Relaxed structures: I4/mmm SnF4(001) on P63mc CdBr2(0001) [4H polytype]

5 cells of SnF4(001) on 6 of CdBr2(0001), with [100] along [11-20]; the film is strained by +2.0% and −1.8% in the plane and +0.3% along its normal. The learned potential PET-MAD placed the film on the substrate, for up to three pairs of terminations. DFT then relaxed up to 6 Å on each side of the interface, with the rest of the substrate held and the rest of the film rigid, and the same atoms of each slab alone.

The interface (48 Br, 24 Cd, 100 F and 25 Sn atoms), relaxed in r2SCAN+rVV10:
197
Lattice="3.99 0 0 0 20.7324 0 0 0 57.6" pbc="T T F"
Br 0 2.3 6.87
Br 1.995 5.755 6.87
Br 0 9.21 6.87
Br 1.995 12.666 6.87
Br 0 16.121 6.87
Br 1.995 19.576 6.87
Cd 1.996 1.148 8.43
Cd 0.001 4.603 8.43
Cd 1.996 8.059 8.43
Cd 0.001 11.514 8.43
Cd 1.996 14.97 8.43
Cd 0.001 18.425 8.43
Br 1.995 3.451 9.991
Br 0 6.907 9.991
Br 1.995 10.362 9.991
Br 0 13.818 9.991
Br 1.995 17.273 9.991
Br 0 20.728 9.991
Br 1.995 1.152 13.133
Br 0 4.607 13.133
Br 1.995 8.063 13.133
Br 0 11.518 13.133
Br 1.995 14.973 13.133
Br 0 18.429 13.133
Cd 0 2.304 14.704
Cd 1.995 5.759 14.704
Cd 0 9.214 14.704
Cd 1.995 12.67 14.704
Cd 0 16.125 14.704
Cd 1.995 19.581 14.704
Br 0 0 16.275
Br 1.995 3.455 16.275
Br 0 6.911 16.275
Br 1.995 10.366 16.275
Br 0 13.822 16.275
Br 1.995 17.277 16.275
Br 0 2.304 19.44
Br 1.995 5.759 19.44
Br 0 9.214 19.44
Br 1.995 12.67 19.44
Br 0 16.125 19.44
Br 1.995 19.581 19.44
Cd 1.995 1.152 21.011
Cd 0 4.607 21.011
Cd 1.995 8.063 21.011
Cd 0 11.518 21.011
Cd 1.995 14.973 21.011
Cd 0 18.429 21.011
Br 0 0 22.581
Br 1.995 3.455 22.581
Br 0 6.911 22.581
Br 1.995 10.366 22.581
Br 0 13.822 22.581
Br 1.995 17.277 22.581
Br 1.988 8.022 25.593
Br 3.982 11.551 25.607
Br 3.98 4.575 25.72
Br 1.99 15.017 25.711
Br 1.99 1.122 25.844
Br 3.983 18.473 25.854
Cd 3.98 9.21 27.107
Cd 1.988 5.78 27.241
Cd 1.99 12.676 27.197
Cd 3.983 16.115 27.316
Cd 3.983 2.311 27.369
Cd 1.99 19.579 27.471
Br 1.981 10.337 28.659
Br 3.985 6.966 28.774
Br 3.989 13.767 28.814
Br 1.986 3.533 28.865
Br 1.985 17.21 28.922
Br 3.988 0.029 29.015
F 2.114 2.144 31.619
F 2.096 6.393 31.565
F 2.112 10.553 31.649
F 2.093 14.668 31.567
F 2.107 18.918 31.598
F 2.107 4.31 33.398
F 0.106 6.385 33.424
Sn 2.102 6.385 33.441
F 2.103 8.46 33.442
F 0.102 14.69 33.418
Sn 2.096 14.684 33.442
F 2.102 16.762 33.383
F 0.11 18.8 33.44
F 2.104 0.163 33.498
Sn 2.108 2.235 33.489
F 0.114 2.269 33.48
F 0.113 10.529 33.499
Sn 2.107 10.536 33.52
F 2.1 12.612 33.456
Sn 2.104 18.831 33.472
F 2.1 6.38 35.329
F 2.092 14.692 35.329
F 0.119 0.168 35.387
F 2.1 2.258 35.377
F 0.119 4.319 35.385
F 0.117 8.463 35.386
F 2.102 10.534 35.407
F 0.122 12.615 35.386
F 0.118 16.753 35.386
F 2.099 18.798 35.361
Sn 0.114 0.169 37.277
F 2.108 0.171 37.277
F 0.114 2.243 37.277
Sn 0.114 4.316 37.277
F 2.108 4.318 37.277
F 0.114 6.389 37.277
Sn 0.114 8.462 37.277
F 2.108 8.464 37.277
F 0.114 10.536 37.277
Sn 0.114 12.609 37.277
F 2.108 12.611 37.277
F 0.114 14.682 37.277
Sn 0.114 16.755 37.277
F 2.108 16.757 37.277
F 0.114 18.829 37.277
F 0.114 0.169 39.177
F 2.109 2.243 39.192
F 0.114 4.316 39.177
F 2.109 6.389 39.192
F 0.114 8.462 39.177
F 2.109 10.536 39.192
F 0.114 12.609 39.177
F 2.109 14.682 39.192
F 0.114 16.755 39.177
F 2.109 18.829 39.192
F 2.109 0.17 41.092
F 0.114 2.245 41.092
Sn 2.109 2.243 41.092
F 2.109 4.316 41.092
F 0.114 6.391 41.092
Sn 2.109 6.389 41.092
F 2.109 8.463 41.092
F 0.114 10.538 41.092
Sn 2.109 10.536 41.092
F 2.109 12.609 41.092
F 0.114 14.684 41.092
Sn 2.109 14.682 41.092
F 2.109 16.755 41.092
F 0.114 18.831 41.092
Sn 2.109 18.829 41.092
F 0.114 0.17 43.007
F 2.109 2.243 42.992
F 0.114 4.316 43.007
F 2.109 6.389 42.992
F 0.114 8.462 43.007
F 2.109 10.536 42.992
F 0.114 12.609 43.007
F 2.109 14.682 42.992
F 0.114 16.755 43.007
F 2.109 18.829 42.992
Sn 0.114 0.169 44.908
F 2.108 0.171 44.907
F 0.114 2.243 44.908
Sn 0.114 4.316 44.908
F 2.108 4.318 44.907
F 0.114 6.389 44.908
Sn 0.114 8.462 44.908
F 2.108 8.464 44.907
F 0.114 10.536 44.908
Sn 0.114 12.609 44.908
F 2.108 12.611 44.907
F 0.114 14.682 44.908
Sn 0.114 16.755 44.908
F 2.108 16.757 44.907
F 0.114 18.829 44.908
F 0.122 0.168 46.798
F 0.122 4.315 46.798
F 0.122 8.461 46.798
F 0.122 12.608 46.798
F 0.122 16.754 46.798
F 2.114 2.246 46.941
F 2.114 6.392 46.941
F 2.114 10.539 46.941
F 2.114 14.685 46.941
F 2.114 18.832 46.941
F 0.11 2.244 48.831
Sn 2.106 2.239 48.832
F 0.11 6.391 48.831
Sn 2.106 6.386 48.832
F 0.11 10.537 48.831
Sn 2.106 10.532 48.832
F 0.11 14.684 48.831
Sn 2.106 14.679 48.832
F 0.11 18.83 48.831
Sn 2.106 18.825 48.832
F 2.1 0.17 48.857
F 2.1 4.316 48.857
F 2.1 8.463 48.857
F 2.1 12.609 48.857
F 2.1 16.756 48.857
F 2.093 2.241 50.709
F 2.093 6.388 50.709
F 2.093 10.534 50.709
F 2.093 14.681 50.709
F 2.093 18.828 50.709

The strained slab of I4/mmm SnF4(001) alone (100 F and 25 Sn atoms), relaxed in r2SCAN+rVV10:
125
Lattice="3.99 0 0 0 20.7324 0 0 0 33.6" pbc="T T F"
F 2.105 2.245 7.232
F 2.105 6.391 7.232
F 2.105 10.538 7.233
F 2.104 14.684 7.233
F 2.104 18.831 7.233
F 2.105 0.172 9.076
F 0.11 2.246 9.095
Sn 2.105 2.244 9.104
F 2.105 4.318 9.076
F 0.11 6.392 9.094
Sn 2.105 6.391 9.104
F 2.105 8.464 9.076
F 0.11 10.538 9.095
Sn 2.105 10.537 9.104
F 2.106 12.611 9.077
F 0.109 14.685 9.095
Sn 2.104 14.684 9.104
F 2.105 16.758 9.076
F 0.11 18.831 9.095
Sn 2.105 18.83 9.104
F 2.106 2.246 10.993
F 2.106 6.392 10.993
F 2.106 10.538 10.993
F 2.104 14.685 10.993
F 2.105 18.832 10.993
F 0.112 0.173 11.094
F 0.112 4.319 11.094
F 0.113 8.466 11.094
F 0.111 12.613 11.094
F 0.112 16.759 11.094
Sn 0.113 0.174 12.983
F 2.108 0.176 12.983
F 0.113 2.247 12.983
Sn 0.113 4.321 12.983
F 2.108 4.323 12.983
F 0.113 6.394 12.983
Sn 0.113 8.467 12.983
F 2.108 8.469 12.983
F 0.113 10.54 12.983
Sn 0.113 12.614 12.983
F 2.108 12.616 12.983
F 0.113 14.687 12.983
Sn 0.113 16.76 12.983
F 2.108 16.762 12.983
F 0.113 18.833 12.983
F 0.113 0.174 14.883
F 2.108 2.247 14.898
F 0.113 4.321 14.883
F 2.108 6.394 14.898
F 0.113 8.467 14.883
F 2.108 10.54 14.898
F 0.113 12.614 14.883
F 2.108 14.687 14.898
F 0.113 16.76 14.883
F 2.108 18.833 14.898
F 2.108 0.174 16.798
F 0.113 2.249 16.798
Sn 2.108 2.247 16.798
F 2.108 4.321 16.798
F 0.113 6.396 16.798
Sn 2.108 6.394 16.798
F 2.108 8.467 16.798
F 0.113 10.542 16.798
Sn 2.108 10.54 16.798
F 2.108 12.614 16.798
F 0.113 14.689 16.798
Sn 2.108 14.687 16.798
F 2.108 16.76 16.798
F 0.113 18.835 16.798
Sn 2.108 18.833 16.798
F 0.113 0.174 18.713
F 2.108 2.247 18.698
F 0.113 4.321 18.713
F 2.108 6.394 18.698
F 0.113 8.467 18.713
F 2.108 10.54 18.698
F 0.113 12.614 18.713
F 2.108 14.687 18.698
F 0.113 16.76 18.713
F 2.108 18.833 18.698
Sn 0.113 0.174 20.613
F 2.108 0.176 20.613
F 0.113 2.247 20.613
Sn 0.113 4.321 20.613
F 2.108 4.323 20.613
F 0.113 6.394 20.613
Sn 0.113 8.467 20.613
F 2.108 8.469 20.613
F 0.113 10.54 20.613
Sn 0.113 12.614 20.613
F 2.108 12.616 20.613
F 0.113 14.687 20.613
Sn 0.113 16.76 20.613
F 2.108 16.762 20.613
F 0.113 18.833 20.613
F 0.122 0.173 22.504
F 0.122 4.319 22.504
F 0.122 8.466 22.504
F 0.122 12.612 22.504
F 0.122 16.759 22.504
F 2.113 2.25 22.647
F 2.113 6.397 22.647
F 2.113 10.543 22.647
F 2.113 14.69 22.647
F 2.113 18.836 22.647
F 0.109 2.249 24.537
Sn 2.105 2.244 24.538
F 0.109 6.396 24.537
Sn 2.105 6.391 24.538
F 0.109 10.542 24.537
Sn 2.105 10.537 24.538
F 0.109 14.689 24.537
Sn 2.105 14.684 24.538
F 0.109 18.835 24.537
Sn 2.105 18.83 24.538
F 2.099 0.174 24.563
F 2.099 4.321 24.563
F 2.099 8.467 24.563
F 2.099 12.614 24.563
F 2.099 16.76 24.563
F 2.093 2.246 26.415
F 2.093 6.393 26.415
F 2.093 10.539 26.415
F 2.093 14.686 26.415
F 2.093 18.832 26.415
